Relaxed structures: I4/mmm In(101) on Fd-3m LaMg2(111)

13 cells of In(101) on 4 of LaMg2(111), with [2-1-2] along [10-1]; the film is strained by +3.9% and +3.2% in the plane and −6.1% along its normal. The learned potential PET-MAD placed the film on the substrate, for up to three pairs of terminations. DFT then relaxed up to 6 Å on each side of the interface, with the rest of the substrate held and the rest of the film rigid, and the same atoms of each slab alone.

The interface (In65La24Mg48), relaxed in r2SCAN+rVV10:
137
Lattice="12.3869 0 0 -6.1934 10.7273 0 0 0 38.4" pbc="T T F"
La 3.088 5.355 6.504
La 9.281 5.355 6.504
La -0.009 10.718 6.504
La 6.184 10.718 6.504
Mg -0.007 3.571 6.829
Mg 6.187 3.571 6.829
Mg -3.103 8.934 6.829
Mg 3.09 8.934 6.829
La 3.099 1.789 7.599
La 9.293 1.789 7.599
La 0.002 7.153 7.599
La 6.196 7.153 7.599
Mg 0.001 1.787 9.441
Mg 6.195 1.787 9.441
Mg -1.55 4.466 9.446
Mg 1.547 4.468 9.442
Mg 4.643 4.466 9.446
Mg 7.74 4.468 9.442
Mg -3.095 7.151 9.441
Mg 3.098 7.151 9.441
Mg -4.647 9.83 9.446
Mg -1.55 9.832 9.442
Mg 1.547 9.83 9.446
Mg 4.644 9.832 9.442
La 3.097 1.788 11.325
La 9.29 1.788 11.325
La 0 7.152 11.325
La 6.193 7.152 11.325
Mg 0 0 11.958
Mg 6.193 0 11.958
Mg -3.097 5.364 11.958
Mg 3.097 5.364 11.958
La 0 3.576 12.59
La 6.193 3.576 12.59
La -3.097 8.939 12.59
La 3.097 8.939 12.59
Mg 1.548 0.894 14.486
Mg 4.645 0.894 14.486
Mg 7.742 0.894 14.486
Mg 10.838 0.894 14.486
Mg 3.097 3.576 14.486
Mg 9.29 3.576 14.486
Mg -1.548 6.258 14.486
Mg 1.548 6.258 14.486
Mg 4.645 6.258 14.486
Mg 7.742 6.258 14.486
Mg 0 8.939 14.486
Mg 6.193 8.939 14.486
La -3.119 8.957 16.347
La 0.021 3.576 16.385
La 6.202 3.576 16.446
La 3.108 8.898 16.423
Mg 3.107 1.841 17.02
Mg 9.278 1.769 16.994
Mg 0.004 7.153 17.005
Mg 6.161 7.165 17.031
La 12.368 0.024 17.575
La 9.243 5.354 17.552
La 0 10.716 17.557
La 3.102 5.417 17.841
Mg 3.058 0.029 19.402
Mg 10.837 2.665 19.414
Mg -0.21 5.346 19.434
Mg -4.651 8.141 19.447
Mg -1.66 8.091 19.402
Mg 1.501 2.741 19.518
Mg 6.381 5.373 19.459
Mg 3.078 10.683 19.478
Mg 4.74 2.608 19.557
Mg 7.77 2.668 19.559
Mg 1.476 8.135 19.586
Mg 4.635 8.041 19.703
In -3.117 5.442 20.834
In -0.125 10.491 20.807
In 6.159 10.716 20.895
In 2.075 5.711 21.228
In 4.702 4.709 21.696
In 2.94 1.73 21.919
In 9.501 1.727 21.915
In -3.147 9.218 21.926
In -0.204 3.455 21.986
In -0.624 7.132 22.028
In 6.675 7.159 22.052
In 3.205 9.181 22.146
In 6.457 2.273 22.338
In -3.372 6.231 23.867
In 11.139 0.267 24.054
In 1.657 7.566 24.141
In 7.475 0.022 24.154
In 6.351 4.491 24.321
In 3.08 4.817 24.271
In 4.918 7.742 24.316
In 1.152 2.234 24.351
In 9.315 3.189 24.411
In -0.381 5.183 24.408
In -1.368 8.915 24.398
In -4.667 9.684 24.378
In 4.381 1.448 24.457
In 5.445 0.021 26.874
In 2.111 0.846 26.874
In 11.162 1.671 26.874
In 7.827 2.497 26.874
In 4.493 3.322 26.874
In 1.158 4.147 26.874
In -2.177 4.972 26.874
In 6.875 5.797 26.874
In 3.54 6.622 26.874
In 0.205 7.448 26.874
In -3.13 8.273 26.874
In 5.922 9.098 26.874
In 2.587 9.923 26.874
In 0.23 0.301 29.368
In 9.282 1.126 29.368
In 5.947 1.951 29.368
In 2.612 2.776 29.368
In -0.723 3.601 29.368
In 8.329 4.426 29.368
In 4.994 5.252 29.368
In 1.659 6.077 29.368
In -1.676 6.902 29.368
In 7.376 7.727 29.368
In 4.041 8.552 29.368
In 0.706 9.377 29.368
In -2.629 10.203 29.368
In 7.384 0.584 31.984
In 4.049 1.409 31.984
In 0.714 2.234 31.984
In 9.766 3.059 31.984
In 6.431 3.884 31.984
In 3.096 4.71 31.984
In -0.239 5.535 31.984
In -3.574 6.36 31.984
In 5.478 7.185 31.984
In 2.143 8.01 31.984
In -1.192 8.835 31.984
In -4.527 9.661 31.984
In 4.525 10.486 31.984

The strained slab of I4/mmm In(101) alone (In65), relaxed in r2SCAN+rVV10:
65
Lattice="12.3869 0 0 -6.1934 10.7273 0 0 0 24" pbc="T T F"
In 0.156 0.347 6.892
In 9.208 1.172 6.892
In 5.873 1.997 6.892
In 2.538 2.823 6.892
In -0.797 3.648 6.892
In 8.255 4.473 6.892
In 4.92 5.298 6.892
In 1.585 6.123 6.892
In -1.75 6.949 6.892
In 7.302 7.774 6.892
In 3.967 8.599 6.892
In 0.632 9.424 6.892
In -2.703 10.249 6.892
In 7.316 0.621 9.507
In 3.981 1.446 9.507
In 0.646 2.271 9.507
In 9.698 3.097 9.507
In 6.363 3.922 9.507
In 3.028 4.747 9.507
In -0.307 5.572 9.507
In -3.642 6.397 9.507
In 5.41 7.223 9.507
In 2.075 8.048 9.507
In -1.26 8.873 9.507
In -4.595 9.698 9.507
In 4.457 10.523 9.507
In 5.426 0.079 11.998
In 2.091 0.905 11.998
In 11.143 1.73 11.998
In 7.808 2.555 11.998
In 4.473 3.38 11.998
In 1.138 4.205 11.998
In -2.197 5.03 11.998
In 6.855 5.856 11.998
In 3.52 6.681 11.998
In 0.185 7.506 11.998
In -3.15 8.331 11.998
In 5.902 9.156 11.998
In 2.567 9.982 11.998
In 0.21 0.359 14.491
In 9.262 1.184 14.491
In 5.927 2.009 14.491
In 2.592 2.834 14.491
In -0.743 3.66 14.491
In 8.309 4.485 14.491
In 4.974 5.31 14.491
In 1.639 6.135 14.491
In -1.695 6.96 14.491
In 7.356 7.785 14.491
In 4.021 8.611 14.491
In 0.687 9.436 14.491
In -2.648 10.261 14.491
In 7.364 0.642 17.108
In 4.029 1.467 17.108
In 0.695 2.292 17.108
In 9.746 3.118 17.108
In 6.412 3.943 17.108
In 3.077 4.768 17.108
In -0.258 5.593 17.108
In -3.593 6.418 17.108
In 5.459 7.244 17.108
In 2.124 8.069 17.108
In -1.211 8.894 17.108
In -4.546 9.719 17.108
In 4.506 10.544 17.108
